Relaxed structures: F-43m GaAs(110) on Fd-3m Si(110)

3 cells of GaAs(110) on 3 of Si(110), with [1-1-2] along [1-1-2]; the film is strained by −3.9% and −3.9% in the plane and +2.5% along its normal. The learned potential PET-MAD placed the film on the substrate, for up to three pairs of terminations. DFT then relaxed up to 6 Å on each side of the interface, with the rest of the substrate held and the rest of the film rigid, and the same atoms of each slab alone.

The interface (36 As, 36 Ga, 6 H and 72 Si atoms), relaxed in r2SCAN+rVV10:
150
Lattice="3.8403 5.431 0 -7.6806 5.431 0 0 0 60.48" pbc="T T F"
H 0.008 2.223 6.65
H -5.749 4.58 6.65
H -1.909 4.58 6.65
H 1.932 4.58 6.65
H -3.832 7.654 6.65
H 0.008 7.654 6.65
Si 0.008 1.355 7.867
Si -5.753 5.451 7.865
Si -1.913 5.451 7.865
Si 1.927 5.451 7.865
Si -3.832 6.786 7.867
Si 0.008 6.786 7.867
Si -3.835 2.723 9.766
Si 0.006 2.723 9.766
Si -5.754 4.077 9.764
Si -1.914 4.077 9.764
Si 1.927 4.077 9.764
Si -3.835 8.154 9.766
Si 0.004 1.359 11.678
Si -5.758 5.435 11.68
Si -1.918 5.435 11.68
Si 1.922 5.435 11.68
Si -3.836 6.79 11.678
Si 0.004 6.79 11.678
Si -3.84 2.716 13.593
Si 0 2.716 13.593
Si -5.76 4.073 13.593
Si -1.92 4.073 13.593
Si 1.92 4.073 13.593
Si -3.84 8.146 13.593
Si 0 1.358 15.513
Si -5.76 5.431 15.513
Si -1.92 5.431 15.513
Si 1.92 5.431 15.513
Si -3.84 6.789 15.513
Si 0 6.789 15.513
Si -3.84 2.716 17.433
Si 0 2.716 17.433
Si -5.76 4.073 17.433
Si -1.92 4.073 17.433
Si 1.92 4.073 17.433
Si -3.84 8.146 17.433
Si 0 1.358 19.353
Si -5.76 5.431 19.353
Si -1.92 5.431 19.353
Si 1.92 5.431 19.353
Si -3.84 6.789 19.353
Si 0 6.789 19.353
Si -3.84 2.716 21.274
Si 0 2.716 21.274
Si -5.76 4.073 21.274
Si -1.92 4.073 21.274
Si 1.92 4.073 21.274
Si -3.84 8.146 21.274
Si 0 1.358 23.194
Si -5.76 5.431 23.194
Si -1.92 5.431 23.194
Si 1.92 5.431 23.194
Si -3.84 6.789 23.194
Si 0 6.789 23.194
Si 0.029 2.741 25.138
Si -1.944 4.036 25.125
Si -5.776 4.089 25.132
Si 1.957 4.075 25.071
Si -3.828 8.131 25.115
Si -0.041 8.139 25.096
Si 1.986 5.551 26.867
Si -0.068 6.649 26.903
Si -3.84 6.787 27.046
Si 0.061 1.441 27.11
Si -1.999 5.338 27.078
Si -5.759 5.439 27.08
Si 2.037 4.287 28.752
Si -0.069 7.962 28.774
Si -3.888 8.182 28.925
Si -1.909 9.402 28.931
Si 0.084 2.947 28.973
Si -2.029 3.965 29.023
Ga 1.704 5.224 30.936
As 0.007 6.933 30.959
Ga -4.641 7.234 30.986
As -5.224 4.905 31.062
As 0.887 2.9 31.234
Ga -3.039 3.843 31.228
Ga -1.329 6.44 33.026
As 2.885 5.67 33.059
As -3.416 7.598 33.062
Ga -2.738 9.885 33.061
Ga -0.272 2.5 33.263
As -1.977 4.149 33.303
As -5.362 4.909 35.13
As -0.166 6.774 35.144
As 1.083 3.033 35.188
Ga -3.36 3.631 35.197
Ga 1.739 5.326 35.165
Ga -4.596 7.169 35.151
Ga -0.146 2.66 37.211
As -2.116 3.999 37.21
As 3.004 5.81 37.21
Ga -1.426 6.28 37.211
As -3.397 7.62 37.21
Ga -2.707 9.901 37.211
As 1.084 3.094 39.257
Ga -3.346 3.565 39.257
As -5.317 4.905 39.257
Ga 1.774 5.375 39.257
As -0.196 6.715 39.257
Ga -4.627 7.185 39.257
Ga -0.146 2.66 41.304
As -2.116 3.999 41.303
As 3.004 5.81 41.303
Ga -1.426 6.28 41.304
As -3.397 7.62 41.303
Ga -2.707 9.901 41.304
As 1.084 3.094 43.35
Ga -3.346 3.565 43.35
As -5.317 4.905 43.35
Ga 1.774 5.375 43.35
As -0.196 6.715 43.35
Ga -4.627 7.185 43.35
Ga -0.146 2.66 45.397
As -2.116 3.999 45.397
As 3.004 5.81 45.397
Ga -1.426 6.28 45.397
As -3.397 7.62 45.397
Ga -2.707 9.901 45.397
As 1.084 3.094 47.443
Ga -3.346 3.565 47.443
As -5.317 4.905 47.443
Ga 1.774 5.375 47.443
As -0.196 6.715 47.443
Ga -4.627 7.185 47.443
Ga -0.16 2.65 49.462
As -2.139 3.986 49.511
As 2.981 5.797 49.511
Ga -1.44 6.27 49.462
As -3.42 7.607 49.511
Ga -2.72 9.891 49.462
As 1.088 3.085 51.496
As -5.313 4.896 51.496
As -0.192 6.706 51.496
Ga -3.325 3.563 51.638
Ga 1.796 5.373 51.638
Ga -4.605 7.183 51.638
Ga -0.539 2.511 53.157
Ga -1.819 6.131 53.157
Ga -3.099 9.752 53.157
As -2.318 3.918 53.864
As 2.803 5.728 53.864
As -3.598 7.539 53.864

The strained slab of F-43m GaAs(110) alone (36 As and 36 Ga atoms), relaxed in r2SCAN+rVV10:
72
Lattice="3.8403 5.431 0 -7.6806 5.431 0 0 0 38.4" pbc="T T F"
As 0.885 3.026 7.656
As -5.516 4.836 7.657
As -0.395 6.647 7.656
Ga -3.734 3.429 8.365
Ga 1.387 5.239 8.365
Ga -5.014 7.05 8.366
Ga -0.119 2.671 9.884
Ga -1.399 6.292 9.884
Ga -2.679 9.913 9.884
As -2.111 4.004 10.028
As 3.009 5.814 10.028
As -3.391 7.624 10.028
As 1.059 3.089 12.007
As -5.342 4.9 12.007
As -0.222 6.71 12.006
Ga -3.359 3.564 12.066
Ga 1.761 5.374 12.066
Ga -4.64 7.185 12.066
Ga -0.146 2.666 14.084
As -2.116 4.006 14.084
As 3.005 5.816 14.084
Ga -1.426 6.287 14.084
As -3.396 7.627 14.084
Ga -2.706 9.908 14.084
As 1.084 3.101 16.13
Ga -3.346 3.571 16.131
As -5.316 4.911 16.13
Ga 1.774 5.382 16.131
As -0.196 6.721 16.13
Ga -4.626 7.192 16.131
Ga -0.146 2.666 18.177
As -2.116 4.006 18.177
As 3.005 5.816 18.177
Ga -1.426 6.287 18.177
As -3.396 7.627 18.177
Ga -2.706 9.908 18.177
As 1.084 3.101 20.223
Ga -3.346 3.571 20.224
As -5.316 4.911 20.223
Ga 1.774 5.382 20.224
As -0.196 6.721 20.223
Ga -4.626 7.192 20.224
Ga -0.146 2.666 22.27
As -2.116 4.006 22.27
As 3.005 5.816 22.27
Ga -1.426 6.287 22.27
As -3.396 7.627 22.27
Ga -2.706 9.908 22.27
As 1.084 3.101 24.317
Ga -3.346 3.571 24.317
As -5.316 4.911 24.317
Ga 1.774 5.382 24.317
As -0.196 6.721 24.317
Ga -4.626 7.192 24.317
Ga -0.159 2.656 26.335
Ga -1.439 6.277 26.335
Ga -2.72 9.898 26.335
As -2.139 3.993 26.385
As 2.982 5.803 26.385
As -3.419 7.614 26.385
As 1.088 3.092 28.369
As -5.312 4.902 28.369
As -0.192 6.713 28.369
Ga -3.324 3.569 28.511
Ga 1.796 5.38 28.511
Ga -4.604 7.19 28.511
Ga -0.539 2.517 30.031
Ga -1.819 6.138 30.031
Ga -3.099 9.759 30.031
As -2.317 3.925 30.738
As 2.804 5.735 30.738
As -3.597 7.545 30.738
